Relaxed structures from a DFT study of Si(CH3)3(N(CH3)2) adsorbed on W(110)

They can include metastable forms and reference structures, such as a clean host or a free molecule. Learned potentials proposed many of the starting structures, and made any amorphous part.

A slab (C5H15NSiW64), relaxed in rev-vdW-DF2 with the first 32 atoms held:
86
Lattice="10.9878 0 0 -3.6626 10.3594 0 0 0 25" pbc="T T F"
W 0 0 6
W 2.747 0 6
W 5.494 0 6
W 8.241 0 6
W -0.916 2.59 6
W 1.831 2.59 6
W 4.578 2.59 6
W 7.325 2.59 6
W -1.831 5.18 6
W 0.916 5.18 6
W 3.663 5.18 6
W 6.41 5.18 6
W -2.747 7.769 6
W 0 7.769 6
W 2.747 7.769 6
W 5.494 7.769 6
W 0.916 1.295 8.243
W 3.663 1.295 8.243
W 6.41 1.295 8.243
W 9.156 1.295 8.243
W 0 3.885 8.243
W 2.747 3.885 8.243
W 5.494 3.885 8.243
W 8.241 3.885 8.243
W -0.916 6.475 8.243
W 1.831 6.475 8.243
W 4.578 6.475 8.243
W 7.325 6.475 8.243
W -1.831 9.064 8.243
W 0.916 9.064 8.243
W 3.663 9.064 8.243
W 6.41 9.064 8.243
W 0.002 0.002 10.486
W 2.747 0.002 10.484
W 5.495 0 10.491
W 8.24 0 10.489
W -0.912 2.592 10.494
W 1.815 2.602 10.503
W 4.577 2.59 10.484
W 7.323 2.59 10.484
W -1.816 5.169 10.498
W 0.915 5.176 10.493
W 3.662 5.178 10.485
W 6.411 5.18 10.484
W -2.747 7.769 10.484
W -0.001 7.772 10.484
W 2.748 7.771 10.488
W 5.495 7.769 10.491
W 3.668 1.293 12.642
W 9.144 1.274 12.634
W 5.493 3.886 12.647
W 8.222 3.876 12.639
W -0.914 6.497 12.639
W 1.848 6.496 12.633
W -1.832 9.066 12.646
W 0.902 1.29 12.661
W 6.404 1.29 12.661
W 2.75 3.902 12.659
W 4.587 6.476 12.659
W 7.32 6.479 12.654
W 0.918 9.074 12.66
W 3.662 9.066 12.666
W 6.412 9.057 12.66
W 0.008 3.881 12.802
H 8.556 4.136 15.01
H -1.093 6.087 14.995
H 1.466 1.089 15.087
H 3.167 3.622 15.101
N -0.305 4.113 15.216
H 9.26 2.521 15.387
H 0.67 6.016 15.363
C 9.34 3.595 15.591
C -0.302 5.556 15.577
H -0.082 0.97 15.976
C 0.925 1.408 16.003
C 2.66 3.976 16.022
H 2.692 5.075 16.024
Si 0.954 3.256 16.266
H -0.562 5.709 16.641
H 9.114 3.793 16.656
H 1.473 0.937 16.839
H 3.294 3.621 16.854
C 0.486 3.56 18.069
H -0.483 3.121 18.348
H 0.478 4.623 18.349
H 1.252 3.069 18.689

A slab (C5H15NSiW64), relaxed in rev-vdW-DF2 with the first 32 atoms held:
86
Lattice="10.9878 0 0 -3.6626 10.3594 0 0 0 25" pbc="T T F"
W 0 0 6
W 2.747 0 6
W 5.494 0 6
W 8.241 0 6
W -0.916 2.59 6
W 1.831 2.59 6
W 4.578 2.59 6
W 7.325 2.59 6
W -1.831 5.18 6
W 0.916 5.18 6
W 3.663 5.18 6
W 6.41 5.18 6
W -2.747 7.769 6
W 0 7.769 6
W 2.747 7.769 6
W 5.494 7.769 6
W 0.916 1.295 8.243
W 3.663 1.295 8.243
W 6.41 1.295 8.243
W 9.156 1.295 8.243
W 0 3.885 8.243
W 2.747 3.885 8.243
W 5.494 3.885 8.243
W 8.241 3.885 8.243
W -0.916 6.475 8.243
W 1.831 6.475 8.243
W 4.578 6.475 8.243
W 7.325 6.475 8.243
W -1.831 9.064 8.243
W 0.916 9.064 8.243
W 3.663 9.064 8.243
W 6.41 9.064 8.243
W 0 0.001 10.49
W 2.748 -0.001 10.484
W 5.495 0 10.482
W 8.24 0.001 10.491
W -0.915 2.589 10.487
W 1.829 2.59 10.494
W 4.562 2.602 10.497
W 7.324 2.59 10.483
W -1.831 5.18 10.482
W 0.931 5.168 10.5
W 3.659 5.174 10.493
W 6.41 5.179 10.486
W -2.747 7.768 10.489
W 0.001 7.768 10.483
W 2.745 7.771 10.485
W 5.495 7.771 10.489
W 3.667 1.285 12.63
W -0.009 3.881 12.645
W 5.502 3.896 12.645
W 8.237 3.883 12.648
W 1.832 6.495 12.64
W 4.593 6.49 12.634
W -1.828 9.052 12.647
W 0.912 1.288 12.664
W 6.41 1.293 12.654
W 9.147 1.293 12.654
W -0.917 6.476 12.651
W 7.334 6.474 12.661
W 0.915 9.069 12.657
W 3.663 9.072 12.658
W 6.408 9.062 12.66
W 2.741 3.878 12.816
H 0.663 1.147 15.004
H 4.988 4.076 15.137
H -0.363 4.372 15.124
H 3.641 6.018 15.242
N 2.858 4.035 15.259
H 1.852 5.928 15.263
H 2.353 0.85 15.544
H 4.299 2.47 15.519
C 4.194 3.547 15.705
C 2.778 5.471 15.654
C 1.406 1.341 15.81
C -0.053 4.073 16.145
Si 1.568 3.15 16.245
H -0.855 3.423 16.534
H 0.994 0.813 16.69
H 4.362 3.764 16.775
H -0.034 4.993 16.75
H 2.792 5.592 16.754
C 2.111 3.178 18.053
H 2.954 2.501 18.25
H 2.373 4.175 18.432
H 1.259 2.818 18.652

A slab (C5H15NSiW64), relaxed in rev-vdW-DF2 with the first 32 atoms held:
86
Lattice="10.9878 0 0 -3.6626 10.3594 0 0 0 25" pbc="T T F"
W 0 0 6
W 2.747 0 6
W 5.494 0 6
W 8.241 0 6
W -0.916 2.59 6
W 1.831 2.59 6
W 4.578 2.59 6
W 7.325 2.59 6
W -1.831 5.18 6
W 0.916 5.18 6
W 3.663 5.18 6
W 6.41 5.18 6
W -2.747 7.769 6
W 0 7.769 6
W 2.747 7.769 6
W 5.494 7.769 6
W 0.916 1.295 8.243
W 3.663 1.295 8.243
W 6.41 1.295 8.243
W 9.156 1.295 8.243
W 0 3.885 8.243
W 2.747 3.885 8.243
W 5.494 3.885 8.243
W 8.241 3.885 8.243
W -0.916 6.475 8.243
W 1.831 6.475 8.243
W 4.578 6.475 8.243
W 7.325 6.475 8.243
W -1.831 9.064 8.243
W 0.916 9.064 8.243
W 3.663 9.064 8.243
W 6.41 9.064 8.243
W 0.001 -0.001 10.487
W 2.745 0 10.495
W 5.478 0.012 10.497
W 8.239 0 10.483
W -0.915 2.59 10.482
W 1.847 2.578 10.5
W 4.574 2.584 10.493
W 7.326 2.589 10.486
W -1.831 5.178 10.489
W 0.917 5.178 10.483
W 3.661 5.181 10.485
W 6.41 5.181 10.489
W -2.746 7.77 10.49
W 0.001 7.769 10.485
W 2.748 7.77 10.482
W 5.493 7.771 10.491
W 0.907 1.292 12.645
W 6.418 1.306 12.644
W 9.153 1.293 12.648
W 2.747 3.905 12.64
W 5.508 3.9 12.635
W -0.913 6.462 12.648
W 0.92 9.054 12.631
W -0.002 3.887 12.651
W 8.249 3.884 12.66
W 1.83 6.479 12.657
W 4.578 6.482 12.658
W 7.323 6.472 12.66
W -1.834 9.057 12.665
W 3.662 9.062 12.654
W 6.399 9.062 12.653
W 3.656 1.289 12.817
H -2.121 8.958 14.998
H 5.907 1.456 15.14
H 0.525 1.774 15.128
H 4.592 3.416 15.245
N 3.777 1.446 15.262
H 2.801 3.355 15.267
H -0.431 8.631 15.532
H 1.533 10.219 15.522
C 5.106 0.939 15.708
C 3.72 2.883 15.658
C -1.371 9.131 15.805
Si 2.477 0.578 16.247
C 0.864 1.517 16.15
H 0.071 0.89 16.59
H 0.908 2.46 16.716
H -1.79 8.599 16.679
H 5.277 1.153 16.778
H 3.737 3.003 16.758
C 3.019 0.597 18.055
H 0.194 10.271 18.251
H 3.291 1.591 18.436
H 2.164 0.244 18.654
